Relaxed structures from a DFT study of CH3CH2CH2CH adsorbed on Sc/Si-terminated ScSi(010) (axes c < a < b)

They can include metastable forms and reference structures, such as a clean host or a free molecule. Learned potentials proposed many of the starting structures, and made any amorphous part.

A slab (C4H8Sc32Si32), relaxed in rev-vdW-DF2 with the first 32 atoms held:
76
Lattice="10.8048 0 0 -0.896 10.7675 0 0 0 25" pbc="T T F"
Sc 0.619 0.673 6
Sc 6.022 0.673 6
Sc 3.096 3.365 6
Sc 8.499 3.365 6
Sc 0.171 6.057 6
Sc 5.574 6.057 6
Sc 2.648 8.749 6
Sc 8.051 8.749 6
Si 3.321 0.673 6.562
Si 8.723 0.673 6.562
Si 0.395 3.365 6.562
Si 5.798 3.365 6.562
Si 2.873 6.057 6.562
Si 8.275 6.057 6.562
Si -0.053 8.749 6.562
Si 5.35 8.749 6.562
Si 4.559 2.019 8.182
Si 9.961 2.019 8.182
Si 1.634 4.711 8.182
Si 7.036 4.711 8.182
Si 4.111 7.403 8.182
Si 9.514 7.403 8.182
Si 1.186 10.095 8.182
Si 6.588 10.095 8.182
Sc 1.858 2.019 8.744
Sc 7.26 2.019 8.744
Sc 4.335 4.711 8.744
Sc 9.738 4.711 8.744
Sc 1.41 7.403 8.744
Sc 6.812 7.403 8.744
Sc 3.887 10.095 8.744
Sc 9.289 10.095 8.744
Sc 4.535 2.024 10.94
Sc 9.951 1.993 10.925
Sc 7.015 4.697 10.928
Sc 4.129 7.41 10.932
Sc 1.192 10.114 10.933
Sc 6.594 10.071 10.939
Sc 1.621 4.723 10.968
Sc 9.527 7.388 10.973
Si 1.438 7.437 11.443
Si 1.836 2.029 11.52
Si 7.241 1.998 11.456
Si 4.323 4.712 11.505
Si 9.737 4.708 11.517
Si 6.825 7.381 11.515
Si 3.89 10.098 11.496
Si 9.293 10.081 11.506
Si 8.444 3.305 13.073
Si 2.652 8.752 13.139
Si 0.611 0.67 13.172
Si 6.019 0.671 13.151
Si 3.076 3.372 13.181
Si 5.581 6.049 13.17
Si 0.182 6.077 13.168
Si 8.053 8.73 13.166
Sc 3.323 0.677 13.575
Sc 8.713 0.662 13.567
Sc 0.338 3.413 13.634
Sc 5.787 3.357 13.572
Sc 2.869 6.075 13.565
Sc -0.034 8.741 13.594
Sc 5.35 8.75 13.575
Sc 8.338 6.01 13.652
C 10.355 5.364 14.872
H 9.521 4.659 15.131
H 9.721 8.288 15.565
H 1.367 6.093 15.826
H 0.724 8.503 15.887
C 0.339 5.77 16.119
C -0.271 8.265 16.324
H 0.495 4.889 16.772
C -0.233 6.896 17.001
H -0.511 9.074 17.029
H 9.551 6.621 17.321
H 0.377 6.968 17.919

A slab (C4H8Sc32Si32), relaxed in rev-vdW-DF2 with the first 32 atoms held:
76
Lattice="10.8048 0 0 -0.896 10.7675 0 0 0 25" pbc="T T F"
Sc 0.619 0.673 6
Sc 6.022 0.673 6
Sc 3.096 3.365 6
Sc 8.499 3.365 6
Sc 0.171 6.057 6
Sc 5.574 6.057 6
Sc 2.648 8.749 6
Sc 8.051 8.749 6
Si 3.321 0.673 6.562
Si 8.723 0.673 6.562
Si 0.395 3.365 6.562
Si 5.798 3.365 6.562
Si 2.873 6.057 6.562
Si 8.275 6.057 6.562
Si -0.053 8.749 6.562
Si 5.35 8.749 6.562
Si 4.559 2.019 8.182
Si 9.961 2.019 8.182
Si 1.634 4.711 8.182
Si 7.036 4.711 8.182
Si 4.111 7.403 8.182
Si 9.514 7.403 8.182
Si 1.186 10.095 8.182
Si 6.588 10.095 8.182
Sc 1.858 2.019 8.744
Sc 7.26 2.019 8.744
Sc 4.335 4.711 8.744
Sc 9.738 4.711 8.744
Sc 1.41 7.403 8.744
Sc 6.812 7.403 8.744
Sc 3.887 10.095 8.744
Sc 9.289 10.095 8.744
Sc 4.556 2.013 10.949
Sc 9.928 2.014 10.936
Sc 1.635 4.712 10.933
Sc 7.062 4.719 10.935
Sc 4.116 7.428 10.936
Sc 9.524 7.399 10.941
Sc 1.182 10.072 10.934
Sc 6.58 10.104 10.946
Si 1.811 1.998 11.48
Si 7.247 2.028 11.505
Si 9.743 4.702 11.502
Si 4.363 4.752 11.482
Si 1.422 7.394 11.496
Si 6.819 7.413 11.486
Si 3.883 10.103 11.5
Si 9.283 10.092 11.489
Si 3.088 3.372 12.979
Si 0.179 6.056 13.135
Si 5.591 6.082 13.146
Si 0.603 0.654 13.155
Si 6.014 0.681 13.181
Si 8.5 3.365 13.176
Si 2.653 8.735 13.171
Si 8.051 8.751 13.161
Sc 3.301 0.644 13.561
Sc 8.719 0.677 13.577
Sc 0.449 3.357 13.596
Sc 5.802 3.392 13.583
Sc 2.888 6.009 13.602
Sc 8.29 6.063 13.567
Sc -0.05 8.738 13.572
Sc 5.347 8.757 13.577
C 2.57 3.686 14.761
H 1.966 4.58 15.086
H 5.41 4.428 15.576
H 3.346 1.853 15.68
H 5.746 2.627 15.861
C 2.967 2.861 15.983
C 5.413 3.59 16.309
H 2.071 2.634 16.592
C 4.029 3.443 16.933
H 6.18 3.859 17.05
H 3.681 4.431 17.286
H 4.098 2.796 17.825

A slab (C4H8Sc32Si32), relaxed in rev-vdW-DF2 with the first 32 atoms held:
76
Lattice="10.8048 0 0 -0.896 10.7675 0 0 0 25" pbc="T T F"
Sc 0.619 0.673 6
Sc 6.022 0.673 6
Sc 3.096 3.365 6
Sc 8.499 3.365 6
Sc 0.171 6.057 6
Sc 5.574 6.057 6
Sc 2.648 8.749 6
Sc 8.051 8.749 6
Si 3.321 0.673 6.562
Si 8.723 0.673 6.562
Si 0.395 3.365 6.562
Si 5.798 3.365 6.562
Si 2.873 6.057 6.562
Si 8.275 6.057 6.562
Si -0.053 8.749 6.562
Si 5.35 8.749 6.562
Si 4.559 2.019 8.182
Si 9.961 2.019 8.182
Si 1.634 4.711 8.182
Si 7.036 4.711 8.182
Si 4.111 7.403 8.182
Si 9.514 7.403 8.182
Si 1.186 10.095 8.182
Si 6.588 10.095 8.182
Sc 1.858 2.019 8.744
Sc 7.26 2.019 8.744
Sc 4.335 4.711 8.744
Sc 9.738 4.711 8.744
Sc 1.41 7.403 8.744
Sc 6.812 7.403 8.744
Sc 3.887 10.095 8.744
Sc 9.289 10.095 8.744
Sc 9.979 2.029 10.929
Sc 1.639 4.688 10.938
Sc 7.04 4.727 10.933
Sc 4.101 7.375 10.925
Sc 9.489 7.408 10.939
Sc 1.167 10.082 10.929
Sc 4.576 2.001 10.976
Sc 6.574 10.104 10.967
Si 7.286 2.045 11.446
Si 1.868 2.001 11.512
Si 4.339 4.699 11.503
Si 9.74 4.717 11.493
Si 1.392 7.382 11.457
Si 6.788 7.413 11.525
Si 3.889 10.085 11.523
Si 9.275 10.095 11.502
Si 8.499 3.369 13.137
Si 2.598 8.681 13.073
Si 0.62 0.666 13.164
Si 6.027 0.686 13.201
Si 3.1 3.35 13.175
Si 5.569 6.048 13.171
Si 0.169 6.054 13.151
Si 8.037 8.754 13.177
Sc 3.367 0.644 13.632
Sc 8.717 0.694 13.558
Sc 0.394 3.366 13.574
Sc 5.81 3.353 13.57
Sc 2.864 6.042 13.566
Sc 8.279 6.056 13.575
Sc -0.061 8.743 13.571
Sc 5.299 8.788 13.685
C 4.395 10.76 14.867
H 3.47 10.163 15.102
H 7.077 0.585 15.943
H 4.746 8.148 15.907
H 6.478 8.706 15.918
C 6.02 0.319 16.169
C 5.557 8.589 16.527
H 5.61 1.207 16.693
C 5.124 9.911 17.161
H 5.782 7.817 17.278
H 4.109 9.793 17.58
H 5.785 10.149 18.011

A slab (C4H8Sc32Si32), relaxed in rev-vdW-DF2 with the first 32 atoms held:
76
Lattice="10.8048 0 0 -0.896 10.7675 0 0 0 25" pbc="T T F"
Sc 0.619 0.673 6
Sc 6.022 0.673 6
Sc 3.096 3.365 6
Sc 8.499 3.365 6
Sc 0.171 6.057 6
Sc 5.574 6.057 6
Sc 2.648 8.749 6
Sc 8.051 8.749 6
Si 3.321 0.673 6.562
Si 8.723 0.673 6.562
Si 0.395 3.365 6.562
Si 5.798 3.365 6.562
Si 2.873 6.057 6.562
Si 8.275 6.057 6.562
Si -0.053 8.749 6.562
Si 5.35 8.749 6.562
Si 4.559 2.019 8.182
Si 9.961 2.019 8.182
Si 1.634 4.711 8.182
Si 7.036 4.711 8.182
Si 4.111 7.403 8.182
Si 9.514 7.403 8.182
Si 1.186 10.095 8.182
Si 6.588 10.095 8.182
Sc 1.858 2.019 8.744
Sc 7.26 2.019 8.744
Sc 4.335 4.711 8.744
Sc 9.738 4.711 8.744
Sc 1.41 7.403 8.744
Sc 6.812 7.403 8.744
Sc 3.887 10.095 8.744
Sc 9.289 10.095 8.744
Sc 4.565 2.04 10.934
Sc 9.969 2.017 10.938
Sc 1.631 4.696 10.935
Sc 7.032 4.717 10.942
Sc 4.114 7.397 10.948
Sc 9.494 7.397 10.938
Sc 1.186 10.094 10.937
Sc 6.602 10.1 10.933
Si 1.868 2.016 11.492
Si 7.266 2.025 11.489
Si 4.333 4.715 11.491
Si 9.732 4.707 11.492
Si 1.375 7.388 11.493
Si 6.807 7.407 11.495
Si 3.897 10.129 11.503
Si 9.292 10.088 11.491
Si 2.635 8.755 13.047
Si 0.615 0.678 13.114
Si 6.04 0.694 13.152
Si 3.101 3.358 13.163
Si 8.5 3.366 13.16
Si 0.161 6.043 13.162
Si 5.575 6.056 13.162
Si 8.056 8.748 13.167
Sc 3.333 0.63 13.612
Sc 8.736 0.676 13.568
Sc 0.398 3.357 13.572
Sc 5.794 3.371 13.575
Sc 2.861 6.023 13.554
Sc 8.272 6.06 13.576
Sc -0.016 8.745 13.598
Sc 5.38 8.769 13.579
C 2.133 9.309 14.79
H 1.228 9.944 15.002
H 4.515 7.762 15.408
H 4.692 9.553 15.746
C 4.242 8.597 16.105
C 2.717 8.757 16.091
H 2.279 7.776 16.378
H 2.446 9.439 16.919
H 5.92 8.104 17.41
C 4.831 8.242 17.467
H 4.392 7.309 17.851
H 4.625 9.038 18.198

A slab (C4H8Sc32Si32), relaxed in rev-vdW-DF2 with the first 32 atoms held:
76
Lattice="10.8048 0 0 -0.896 10.7675 0 0 0 25" pbc="T T F"
Sc 0.619 0.673 6
Sc 6.022 0.673 6
Sc 3.096 3.365 6
Sc 8.499 3.365 6
Sc 0.171 6.057 6
Sc 5.574 6.057 6
Sc 2.648 8.749 6
Sc 8.051 8.749 6
Si 3.321 0.673 6.562
Si 8.723 0.673 6.562
Si 0.395 3.365 6.562
Si 5.798 3.365 6.562
Si 2.873 6.057 6.562
Si 8.275 6.057 6.562
Si -0.053 8.749 6.562
Si 5.35 8.749 6.562
Si 4.559 2.019 8.182
Si 9.961 2.019 8.182
Si 1.634 4.711 8.182
Si 7.036 4.711 8.182
Si 4.111 7.403 8.182
Si 9.514 7.403 8.182
Si 1.186 10.095 8.182
Si 6.588 10.095 8.182
Sc 1.858 2.019 8.744
Sc 7.26 2.019 8.744
Sc 4.335 4.711 8.744
Sc 9.738 4.711 8.744
Sc 1.41 7.403 8.744
Sc 6.812 7.403 8.744
Sc 3.887 10.095 8.744
Sc 9.289 10.095 8.744
Sc 4.593 2.024 10.936
Sc 9.964 2.024 10.949
Sc 1.638 4.733 10.934
Sc 7.044 4.701 10.946
Sc 4.101 7.406 10.941
Sc 9.508 7.378 10.936
Sc 1.184 10.093 10.933
Sc 6.563 10.086 10.935
Si 1.905 2.039 11.48
Si 7.274 2.01 11.505
Si 4.342 4.713 11.489
Si 9.741 4.702 11.499
Si 1.398 7.411 11.496
Si 6.805 7.393 11.486
Si 3.881 10.103 11.502
Si 9.261 10.053 11.482
Si 0.628 0.665 12.979
Si 2.641 8.749 13.135
Si 8.034 8.723 13.146
Si 6.02 0.672 13.176
Si 3.112 3.383 13.155
Si 8.506 3.357 13.181
Si 0.167 6.07 13.17
Si 5.573 6.054 13.161
Sc 8.718 0.646 13.584
Sc 3.266 0.681 13.596
Sc 0.415 3.394 13.561
Sc 5.802 3.361 13.577
Sc 8.278 6.048 13.577
Sc 2.87 6.067 13.572
Sc 5.335 8.742 13.567
Sc -0.067 8.795 13.6
C 1.146 0.355 14.762
H 0.847 10.225 15.089
H 8.218 10.375 15.576
H 0.365 2.185 15.681
H 8.771 1.405 15.867
C 0.747 1.178 15.984
C 9.108 0.442 16.312
H 1.643 1.407 16.592
C 10.493 0.593 16.935
H 8.344 0.168 17.053
H -0.857 10.374 17.287
H 10.422 1.241 17.826
